Relaxed structures from a DFT study of BH3 adsorbed on Ir(111) precovered with 21.3 B per nm²

They can include metastable forms and reference structures, such as a clean host or a free molecule. Learned potentials proposed many of the starting structures, and made any amorphous part.

A slab (B23H3Ir96), relaxed in rev-vdW-DF2 with the first 64 atoms held:
122
Lattice="10.9144 0 0 -5.4572 9.4522 0 0 0 30" pbc="T T F"
Ir 1.364 0.788 6
Ir 4.093 0.788 6
Ir 6.822 0.788 6
Ir 9.55 0.788 6
Ir 0 3.151 6
Ir 2.729 3.151 6
Ir 5.457 3.151 6
Ir 8.186 3.151 6
Ir -1.364 5.514 6
Ir 1.364 5.514 6
Ir 4.093 5.514 6
Ir 6.822 5.514 6
Ir -2.729 7.877 6
Ir 0 7.877 6
Ir 2.729 7.877 6
Ir 5.457 7.877 6
Ir 0 0 8.228
Ir 2.729 0 8.228
Ir 5.457 0 8.228
Ir 8.186 0 8.228
Ir -1.364 2.363 8.228
Ir 1.364 2.363 8.228
Ir 4.093 2.363 8.228
Ir 6.822 2.363 8.228
Ir -2.729 4.726 8.228
Ir 0 4.726 8.228
Ir 2.729 4.726 8.228
Ir 5.457 4.726 8.228
Ir -4.093 7.089 8.228
Ir -1.364 7.089 8.228
Ir 1.364 7.089 8.228
Ir 4.093 7.089 8.228
Ir 0 1.575 10.456
Ir 2.729 1.575 10.456
Ir 5.457 1.575 10.456
Ir 8.186 1.575 10.456
Ir -1.364 3.938 10.456
Ir 1.364 3.938 10.456
Ir 4.093 3.938 10.456
Ir 6.822 3.938 10.456
Ir -2.729 6.301 10.456
Ir 0 6.301 10.456
Ir 2.729 6.301 10.456
Ir 5.457 6.301 10.456
Ir -4.093 8.665 10.456
Ir -1.364 8.665 10.456
Ir 1.364 8.665 10.456
Ir 4.093 8.665 10.456
Ir 1.364 0.788 12.684
Ir 4.093 0.788 12.684
Ir 6.822 0.788 12.684
Ir 9.55 0.788 12.684
Ir 0 3.151 12.684
Ir 2.729 3.151 12.684
Ir 5.457 3.151 12.684
Ir 8.186 3.151 12.684
Ir -1.364 5.514 12.684
Ir 1.364 5.514 12.684
Ir 4.093 5.514 12.684
Ir 6.822 5.514 12.684
Ir -2.729 7.877 12.684
Ir 0 7.877 12.684
Ir 2.729 7.877 12.684
Ir 5.457 7.877 12.684
Ir 2.727 0.002 14.887
Ir 5.468 0.008 14.889
Ir 8.196 0 14.947
Ir -1.344 2.376 14.883
Ir 1.359 2.37 14.886
Ir 4.089 2.365 14.934
Ir 6.821 2.376 14.903
Ir 0.001 4.744 14.854
Ir 2.723 4.717 14.913
Ir 5.451 4.742 14.886
Ir 8.177 4.714 14.876
Ir -1.364 7.084 14.885
Ir 1.376 7.103 14.909
Ir 6.817 7.064 14.868
Ir 5.461 9.436 14.924
Ir 4.084 7.087 15.008
B 8.232 3.677 16.645
Ir 0.092 1.49 17.134
Ir 5.475 1.524 17.138
Ir 1.176 3.887 17.11
Ir -2.67 6.158 17.08
Ir -0.027 6.307 17.105
Ir -1.34 8.648 17.065
Ir 8.254 1.606 17.231
Ir 4.225 3.863 17.153
Ir 5.457 6.287 17.196
Ir -4 8.6 17.209
Ir 1.406 8.643 17.261
Ir 4.152 8.645 17.322
Ir 2.767 1.594 17.427
Ir 2.784 6.241 17.357
Ir -1.279 3.843 18.307
Ir 6.918 3.742 18.396
B 2.641 3.377 18.468
B -3.951 6.935 18.472
B 1.287 6.802 18.711
B 9.723 1.908 18.813
B 5.126 4.759 18.777
B 5.758 0.385 18.925
B 6.777 1.762 18.891
B 1.814 4.918 18.911
B -2.45 9.411 18.862
B 1.365 0.349 18.973
B 10.632 0.409 18.995
B 3.479 4.862 18.988
B 8.919 0.346 19.064
B 0.188 5.273 19.098
B -2.944 5.558 19.204
B -0.966 8.673 19.247
B -0.37 7.03 19.291
B -1.373 5.648 19.544
B 6.282 5.723 19.486
B 0.784 8.31 19.509
B 7.347 0.108 19.554
B 4.634 5.355 20.424
H 5.8 6.117 20.626
H 3.924 6.309 20.655
H 4.749 4.504 21.263

A slab (B23H3Ir96), relaxed in rev-vdW-DF2 with the first 64 atoms held:
122
Lattice="10.9144 0 0 -5.4572 9.4522 0 0 0 30" pbc="T T F"
Ir 1.364 0.788 6
Ir 4.093 0.788 6
Ir 6.822 0.788 6
Ir 9.55 0.788 6
Ir 0 3.151 6
Ir 2.729 3.151 6
Ir 5.457 3.151 6
Ir 8.186 3.151 6
Ir -1.364 5.514 6
Ir 1.364 5.514 6
Ir 4.093 5.514 6
Ir 6.822 5.514 6
Ir -2.729 7.877 6
Ir 0 7.877 6
Ir 2.729 7.877 6
Ir 5.457 7.877 6
Ir 0 0 8.228
Ir 2.729 0 8.228
Ir 5.457 0 8.228
Ir 8.186 0 8.228
Ir -1.364 2.363 8.228
Ir 1.364 2.363 8.228
Ir 4.093 2.363 8.228
Ir 6.822 2.363 8.228
Ir -2.729 4.726 8.228
Ir 0 4.726 8.228
Ir 2.729 4.726 8.228
Ir 5.457 4.726 8.228
Ir -4.093 7.089 8.228
Ir -1.364 7.089 8.228
Ir 1.364 7.089 8.228
Ir 4.093 7.089 8.228
Ir 0 1.575 10.456
Ir 2.729 1.575 10.456
Ir 5.457 1.575 10.456
Ir 8.186 1.575 10.456
Ir -1.364 3.938 10.456
Ir 1.364 3.938 10.456
Ir 4.093 3.938 10.456
Ir 6.822 3.938 10.456
Ir -2.729 6.301 10.456
Ir 0 6.301 10.456
Ir 2.729 6.301 10.456
Ir 5.457 6.301 10.456
Ir -4.093 8.665 10.456
Ir -1.364 8.665 10.456
Ir 1.364 8.665 10.456
Ir 4.093 8.665 10.456
Ir 1.364 0.788 12.684
Ir 4.093 0.788 12.684
Ir 6.822 0.788 12.684
Ir 9.55 0.788 12.684
Ir 0 3.151 12.684
Ir 2.729 3.151 12.684
Ir 5.457 3.151 12.684
Ir 8.186 3.151 12.684
Ir -1.364 5.514 12.684
Ir 1.364 5.514 12.684
Ir 4.093 5.514 12.684
Ir 6.822 5.514 12.684
Ir -2.729 7.877 12.684
Ir 0 7.877 12.684
Ir 2.729 7.877 12.684
Ir 5.457 7.877 12.684
Ir -0.006 4.749 14.845
Ir 2.728 0.007 14.865
Ir 5.463 0.001 14.902
Ir -1.351 2.368 14.893
Ir 1.359 2.373 14.875
Ir 4.119 2.37 14.9
Ir 6.829 2.365 14.909
Ir 2.724 4.715 14.933
Ir 5.458 4.74 14.879
Ir 8.178 4.711 14.92
Ir -1.378 7.08 14.897
Ir 1.369 7.097 14.915
Ir 6.826 7.064 14.892
Ir 2.735 9.442 14.938
Ir 5.454 9.442 14.904
Ir 4.084 7.068 14.99
B 8.224 3.62 16.668
Ir 0.071 1.503 17.136
Ir 5.494 1.525 17.145
Ir 1.092 3.898 17.107
Ir -2.726 6.242 17.127
Ir -0.069 6.304 17.108
Ir -1.369 8.649 17.127
Ir -4.055 8.656 17.117
Ir 2.755 1.697 17.171
Ir 4.347 3.871 17.153
Ir 5.482 6.31 17.241
Ir 8.261 1.546 17.263
Ir 2.801 6.204 17.309
Ir 1.386 8.618 17.269
Ir 4.141 8.614 17.265
B 2.652 3.377 18.341
Ir -1.326 3.722 18.373
Ir 6.881 3.69 18.378
B 2.761 0.138 18.517
B 1.308 6.772 18.667
B -4.043 7.143 18.747
B 10.736 0.159 18.933
B 6.781 1.698 18.897
B 9.83 1.749 18.865
B 1.848 4.906 18.893
B 5.754 0.325 18.95
B 3.482 4.781 18.979
B 5.066 4.824 18.985
B 0.211 5.141 19.005
B 8.953 0.252 19.063
B -2.871 5.507 19.186
B -0.372 6.99 19.239
B 6.404 5.631 19.29
B -0.98 8.657 19.317
B -4.165 8.767 19.39
B 7.371 0.032 19.541
B -1.308 5.597 19.53
B 0.825 8.225 19.517
B -2.599 9.411 20.203
H -1.65 8.551 20.526
H -3.577 8.676 20.67
H 2.974 0.944 20.872

A slab (B23H3Ir96), relaxed in rev-vdW-DF2 with the first 64 atoms held:
122
Lattice="10.9144 0 0 -5.4572 9.4522 0 0 0 30" pbc="T T F"
Ir 1.364 0.788 6
Ir 4.093 0.788 6
Ir 6.822 0.788 6
Ir 9.55 0.788 6
Ir 0 3.151 6
Ir 2.729 3.151 6
Ir 5.457 3.151 6
Ir 8.186 3.151 6
Ir -1.364 5.514 6
Ir 1.364 5.514 6
Ir 4.093 5.514 6
Ir 6.822 5.514 6
Ir -2.729 7.877 6
Ir 0 7.877 6
Ir 2.729 7.877 6
Ir 5.457 7.877 6
Ir 0 0 8.228
Ir 2.729 0 8.228
Ir 5.457 0 8.228
Ir 8.186 0 8.228
Ir -1.364 2.363 8.228
Ir 1.364 2.363 8.228
Ir 4.093 2.363 8.228
Ir 6.822 2.363 8.228
Ir -2.729 4.726 8.228
Ir 0 4.726 8.228
Ir 2.729 4.726 8.228
Ir 5.457 4.726 8.228
Ir -4.093 7.089 8.228
Ir -1.364 7.089 8.228
Ir 1.364 7.089 8.228
Ir 4.093 7.089 8.228
Ir 0 1.575 10.456
Ir 2.729 1.575 10.456
Ir 5.457 1.575 10.456
Ir 8.186 1.575 10.456
Ir -1.364 3.938 10.456
Ir 1.364 3.938 10.456
Ir 4.093 3.938 10.456
Ir 6.822 3.938 10.456
Ir -2.729 6.301 10.456
Ir 0 6.301 10.456
Ir 2.729 6.301 10.456
Ir 5.457 6.301 10.456
Ir -4.093 8.665 10.456
Ir -1.364 8.665 10.456
Ir 1.364 8.665 10.456
Ir 4.093 8.665 10.456
Ir 1.364 0.788 12.684
Ir 4.093 0.788 12.684
Ir 6.822 0.788 12.684
Ir 9.55 0.788 12.684
Ir 0 3.151 12.684
Ir 2.729 3.151 12.684
Ir 5.457 3.151 12.684
Ir 8.186 3.151 12.684
Ir -1.364 5.514 12.684
Ir 1.364 5.514 12.684
Ir 4.093 5.514 12.684
Ir 6.822 5.514 12.684
Ir -2.729 7.877 12.684
Ir 0 7.877 12.684
Ir 2.729 7.877 12.684
Ir 5.457 7.877 12.684
Ir -0.002 4.744 14.846
Ir 2.723 0.001 14.883
Ir 5.467 0.004 14.893
Ir -1.344 2.374 14.872
Ir 1.361 2.369 14.883
Ir 6.826 2.379 14.907
Ir 2.723 4.713 14.937
Ir 5.447 4.743 14.896
Ir 8.177 4.709 14.866
Ir -1.37 7.087 14.883
Ir 1.376 7.091 14.895
Ir 6.809 7.064 14.87
Ir 2.74 9.448 14.941
Ir 5.457 9.432 14.925
Ir 4.093 2.368 14.953
Ir 4.084 7.083 15.002
B 8.142 3.691 16.651
Ir -2.673 6.167 17.05
Ir 0.082 1.481 17.137
Ir 1.126 3.879 17.103
Ir -0.034 6.306 17.098
Ir -1.341 8.642 17.07
Ir 5.49 1.516 17.15
Ir 8.247 1.599 17.21
Ir 4.282 3.857 17.198
Ir 5.464 6.267 17.221
Ir -4.005 8.598 17.203
Ir 1.416 8.624 17.217
Ir 2.789 6.205 17.34
Ir 4.137 8.641 17.343
Ir 2.771 1.592 17.396
Ir -1.33 3.84 18.294
B 2.624 3.372 18.413
Ir 6.845 3.759 18.375
B -3.924 6.97 18.49
B 1.293 6.902 18.616
B 9.694 1.91 18.804
B 1.327 0.363 18.944
B 5.792 0.36 18.883
B 6.783 1.771 18.895
B 1.795 4.88 18.928
B -2.463 9.428 18.853
B 8.828 0.377 19.035
B 10.582 0.417 19.002
B 3.43 4.801 19.026
B 5.014 4.878 19.055
B 0.189 5.229 19.084
B -2.909 5.579 19.18
B -0.974 8.677 19.235
B 6.349 5.679 19.34
B -0.368 7.028 19.256
B -1.347 5.64 19.543
B 0.783 8.323 19.574
B 7.348 0.262 19.877
H 7.276 0.462 21.206
B 1.537 8.613 21.201
H 2.494 7.985 21.554
H 0.52 8.591 21.848

A slab (B23H3Ir96), relaxed in rev-vdW-DF2 with the first 64 atoms held:
122
Lattice="10.9144 0 0 -5.4572 9.4522 0 0 0 30" pbc="T T F"
Ir 1.364 0.788 6
Ir 4.093 0.788 6
Ir 6.822 0.788 6
Ir 9.55 0.788 6
Ir 0 3.151 6
Ir 2.729 3.151 6
Ir 5.457 3.151 6
Ir 8.186 3.151 6
Ir -1.364 5.514 6
Ir 1.364 5.514 6
Ir 4.093 5.514 6
Ir 6.822 5.514 6
Ir -2.729 7.877 6
Ir 0 7.877 6
Ir 2.729 7.877 6
Ir 5.457 7.877 6
Ir 0 0 8.228
Ir 2.729 0 8.228
Ir 5.457 0 8.228
Ir 8.186 0 8.228
Ir -1.364 2.363 8.228
Ir 1.364 2.363 8.228
Ir 4.093 2.363 8.228
Ir 6.822 2.363 8.228
Ir -2.729 4.726 8.228
Ir 0 4.726 8.228
Ir 2.729 4.726 8.228
Ir 5.457 4.726 8.228
Ir -4.093 7.089 8.228
Ir -1.364 7.089 8.228
Ir 1.364 7.089 8.228
Ir 4.093 7.089 8.228
Ir 0 1.575 10.456
Ir 2.729 1.575 10.456
Ir 5.457 1.575 10.456
Ir 8.186 1.575 10.456
Ir -1.364 3.938 10.456
Ir 1.364 3.938 10.456
Ir 4.093 3.938 10.456
Ir 6.822 3.938 10.456
Ir -2.729 6.301 10.456
Ir 0 6.301 10.456
Ir 2.729 6.301 10.456
Ir 5.457 6.301 10.456
Ir -4.093 8.665 10.456
Ir -1.364 8.665 10.456
Ir 1.364 8.665 10.456
Ir 4.093 8.665 10.456
Ir 1.364 0.788 12.684
Ir 4.093 0.788 12.684
Ir 6.822 0.788 12.684
Ir 9.55 0.788 12.684
Ir 0 3.151 12.684
Ir 2.729 3.151 12.684
Ir 5.457 3.151 12.684
Ir 8.186 3.151 12.684
Ir -1.364 5.514 12.684
Ir 1.364 5.514 12.684
Ir 4.093 5.514 12.684
Ir 6.822 5.514 12.684
Ir -2.729 7.877 12.684
Ir 0 7.877 12.684
Ir 2.729 7.877 12.684
Ir 5.457 7.877 12.684
Ir 2.722 0.005 14.887
Ir 5.466 0.014 14.891
Ir -1.345 2.373 14.883
Ir 1.354 2.374 14.892
Ir 4.076 2.375 14.948
Ir 6.807 2.386 14.927
Ir 2.717 4.715 14.944
Ir 5.438 4.75 14.899
Ir 8.18 4.718 14.871
Ir -0.007 4.751 14.851
Ir -1.374 7.086 14.872
Ir 1.38 7.107 14.897
Ir 6.801 7.071 14.863
Ir 2.74 9.449 14.938
Ir 5.453 9.432 14.92
Ir 4.08 7.084 15.001
B 7.822 3.56 16.531
Ir -2.659 6.177 17.031
Ir 0.075 1.477 17.122
Ir 1.063 3.884 17.129
Ir -0.047 6.311 17.077
Ir -1.346 8.635 17.059
Ir 5.462 1.517 17.151
Ir 8.244 1.577 17.237
Ir 4.281 3.862 17.196
Ir 5.472 6.266 17.228
Ir -4.004 8.601 17.207
Ir 2.78 6.228 17.328
Ir 1.39 8.616 17.25
Ir 4.15 8.626 17.323
Ir 2.761 1.603 17.418
B 2.602 3.417 18.396
Ir 6.84 3.738 18.381
Ir -1.371 3.9 18.434
B -3.892 6.966 18.487
B 1.263 6.74 18.74
B 9.704 1.915 18.776
B -2.449 9.399 18.834
B 5.745 0.332 18.931
B 1.364 0.409 18.933
B 6.751 1.727 18.888
B 1.793 4.941 18.89
B 10.628 0.432 19.001
B 3.443 4.827 19.001
B 0.14 5.31 19.015
B 8.919 0.335 19.069
B 5.032 4.891 19.057
B -2.82 5.647 19.139
B -0.98 8.618 19.249
B 6.402 5.659 19.324
B -0.443 6.96 19.329
B 7.342 0.089 19.55
B 0.799 8.255 19.488
B -1.355 5.508 19.94
B -1.157 3.732 20.659
H -0.061 3.445 21.057
H -1.3 5.066 21.142
H 8.78 3.266 21.177

A slab (B23H3Ir96), relaxed in rev-vdW-DF2 with the first 64 atoms held:
122
Lattice="10.9144 0 0 -5.4572 9.4522 0 0 0 30" pbc="T T F"
Ir 1.364 0.788 6
Ir 4.093 0.788 6
Ir 6.822 0.788 6
Ir 9.55 0.788 6
Ir 0 3.151 6
Ir 2.729 3.151 6
Ir 5.457 3.151 6
Ir 8.186 3.151 6
Ir -1.364 5.514 6
Ir 1.364 5.514 6
Ir 4.093 5.514 6
Ir 6.822 5.514 6
Ir -2.729 7.877 6
Ir 0 7.877 6
Ir 2.729 7.877 6
Ir 5.457 7.877 6
Ir 0 0 8.228
Ir 2.729 0 8.228
Ir 5.457 0 8.228
Ir 8.186 0 8.228
Ir -1.364 2.363 8.228
Ir 1.364 2.363 8.228
Ir 4.093 2.363 8.228
Ir 6.822 2.363 8.228
Ir -2.729 4.726 8.228
Ir 0 4.726 8.228
Ir 2.729 4.726 8.228
Ir 5.457 4.726 8.228
Ir -4.093 7.089 8.228
Ir -1.364 7.089 8.228
Ir 1.364 7.089 8.228
Ir 4.093 7.089 8.228
Ir 0 1.575 10.456
Ir 2.729 1.575 10.456
Ir 5.457 1.575 10.456
Ir 8.186 1.575 10.456
Ir -1.364 3.938 10.456
Ir 1.364 3.938 10.456
Ir 4.093 3.938 10.456
Ir 6.822 3.938 10.456
Ir -2.729 6.301 10.456
Ir 0 6.301 10.456
Ir 2.729 6.301 10.456
Ir 5.457 6.301 10.456
Ir -4.093 8.665 10.456
Ir -1.364 8.665 10.456
Ir 1.364 8.665 10.456
Ir 4.093 8.665 10.456
Ir 1.364 0.788 12.684
Ir 4.093 0.788 12.684
Ir 6.822 0.788 12.684
Ir 9.55 0.788 12.684
Ir 0 3.151 12.684
Ir 2.729 3.151 12.684
Ir 5.457 3.151 12.684
Ir 8.186 3.151 12.684
Ir -1.364 5.514 12.684
Ir 1.364 5.514 12.684
Ir 4.093 5.514 12.684
Ir 6.822 5.514 12.684
Ir -2.729 7.877 12.684
Ir 0 7.877 12.684
Ir 2.729 7.877 12.684
Ir 5.457 7.877 12.684
Ir -0.003 4.745 14.841
Ir 2.731 0.001 14.895
Ir 5.466 0.008 14.894
Ir -1.354 2.374 14.868
Ir 1.358 2.37 14.881
Ir 4.086 2.372 14.936
Ir 6.816 2.38 14.915
Ir 2.721 4.714 14.93
Ir 5.445 4.745 14.894
Ir 8.175 4.711 14.871
Ir -1.371 7.089 14.889
Ir 1.376 7.102 14.907
Ir 6.814 7.071 14.876
Ir 2.741 9.447 14.938
Ir 5.458 9.433 14.913
Ir 4.085 7.083 14.997
B 8.1 3.652 16.634
Ir 0.052 1.502 17.108
Ir 5.472 1.518 17.143
Ir 1.114 3.892 17.101
Ir -2.676 6.171 17.052
Ir -0.031 6.31 17.091
Ir -1.341 8.639 17.11
Ir 8.232 1.573 17.22
Ir 4.285 3.849 17.186
Ir 5.466 6.257 17.215
Ir -4.014 8.592 17.24
Ir 2.796 6.205 17.32
Ir 1.399 8.624 17.255
Ir 4.149 8.626 17.307
Ir 2.745 1.599 17.395
Ir -1.351 3.835 18.281
B 2.62 3.383 18.402
Ir 6.833 3.721 18.38
B -3.934 6.95 18.503
B 1.317 6.753 18.693
B 1.333 0.552 18.829
B 9.675 1.917 18.798
B -2.514 9.369 18.756
B 5.773 0.321 18.922
B 6.758 1.727 18.892
B 1.812 4.903 18.902
B 10.621 0.44 18.985
B 3.446 4.794 19.009
B 0.182 5.21 19.033
B 8.935 0.332 19.061
B 5.025 4.864 19.059
B -2.902 5.554 19.174
B -0.355 7.011 19.232
B 6.364 5.647 19.35
B 7.372 0.085 19.547
B -1.341 5.631 19.535
B 0.881 8.239 19.479
B -0.932 8.67 19.46
B -2.357 9.215 20.5
H -1.162 8.722 20.781
H 3.166 0.831 21.05
H -3.06 8.351 20.962

A slab (B22Ir96), relaxed in rev-vdW-DF2 with the first 64 atoms held:
118
Lattice="10.9144 0 0 -5.4572 9.4522 0 0 0 30" pbc="T T F"
Ir 1.364 0.788 6
Ir 4.093 0.788 6
Ir 6.822 0.788 6
Ir 9.55 0.788 6
Ir 0 3.151 6
Ir 2.729 3.151 6
Ir 5.457 3.151 6
Ir 8.186 3.151 6
Ir -1.364 5.514 6
Ir 1.364 5.514 6
Ir 4.093 5.514 6
Ir 6.822 5.514 6
Ir -2.729 7.877 6
Ir 0 7.877 6
Ir 2.729 7.877 6
Ir 5.457 7.877 6
Ir 0 0 8.228
Ir 2.729 0 8.228
Ir 5.457 0 8.228
Ir 8.186 0 8.228
Ir -1.364 2.363 8.228
Ir 1.364 2.363 8.228
Ir 4.093 2.363 8.228
Ir 6.822 2.363 8.228
Ir -2.729 4.726 8.228
Ir 0 4.726 8.228
Ir 2.729 4.726 8.228
Ir 5.457 4.726 8.228
Ir -4.093 7.089 8.228
Ir -1.364 7.089 8.228
Ir 1.364 7.089 8.228
Ir 4.093 7.089 8.228
Ir 0 1.575 10.456
Ir 2.729 1.575 10.456
Ir 5.457 1.575 10.456
Ir 8.186 1.575 10.456
Ir -1.364 3.938 10.456
Ir 1.364 3.938 10.456
Ir 4.093 3.938 10.456
Ir 6.822 3.938 10.456
Ir -2.729 6.301 10.456
Ir 0 6.301 10.456
Ir 2.729 6.301 10.456
Ir 5.457 6.301 10.456
Ir -4.093 8.665 10.456
Ir -1.364 8.665 10.456
Ir 1.364 8.665 10.456
Ir 4.093 8.665 10.456
Ir 1.364 0.788 12.684
Ir 4.093 0.788 12.684
Ir 6.822 0.788 12.684
Ir 9.55 0.788 12.684
Ir 0 3.151 12.684
Ir 2.729 3.151 12.684
Ir 5.457 3.151 12.684
Ir 8.186 3.151 12.684
Ir -1.364 5.514 12.684
Ir 1.364 5.514 12.684
Ir 4.093 5.514 12.684
Ir 6.822 5.514 12.684
Ir -2.729 7.877 12.684
Ir 0 7.877 12.684
Ir 2.729 7.877 12.684
Ir 5.457 7.877 12.684
Ir -0.002 4.748 14.845
Ir 2.724 0.001 14.885
Ir 5.467 0.008 14.889
Ir -1.344 2.373 14.882
Ir 1.361 2.37 14.883
Ir 4.088 2.373 14.941
Ir 6.824 2.378 14.908
Ir 2.722 4.715 14.934
Ir 5.449 4.743 14.895
Ir 8.177 4.707 14.867
Ir -1.368 7.086 14.88
Ir 1.378 7.101 14.91
Ir 6.812 7.063 14.87
Ir 2.739 9.449 14.941
Ir 5.459 9.431 14.926
Ir 4.083 7.082 14.999
B 8.156 3.666 16.643
Ir -2.668 6.166 17.048
Ir 0.085 1.489 17.133
Ir 5.48 1.523 17.136
Ir 1.129 3.886 17.101
Ir -0.032 6.306 17.099
Ir -1.341 8.643 17.06
Ir 8.252 1.583 17.228
Ir 4.287 3.857 17.19
Ir 5.468 6.263 17.217
Ir -4.003 8.6 17.207
Ir 2.792 6.213 17.34
Ir 1.406 8.634 17.259
Ir 4.158 8.63 17.312
Ir 2.771 1.593 17.39
Ir -1.325 3.833 18.297
B 2.626 3.374 18.407
Ir 6.851 3.748 18.367
B -3.919 6.964 18.487
B 1.297 6.812 18.678
B 9.712 1.903 18.807
B 5.763 0.384 18.934
B 6.778 1.757 18.88
B 1.808 4.896 18.913
B -2.446 9.42 18.853
B 1.372 0.355 18.971
B 10.638 0.41 18.992
B 3.443 4.792 19.018
B 8.928 0.33 19.064
B 5.024 4.871 19.052
B 0.191 5.233 19.07
B -2.905 5.567 19.175
B -0.96 8.674 19.239
B 6.357 5.671 19.334
B -0.359 7.022 19.282
B 7.355 0.099 19.548
B -1.346 5.639 19.541
B 0.788 8.303 19.501
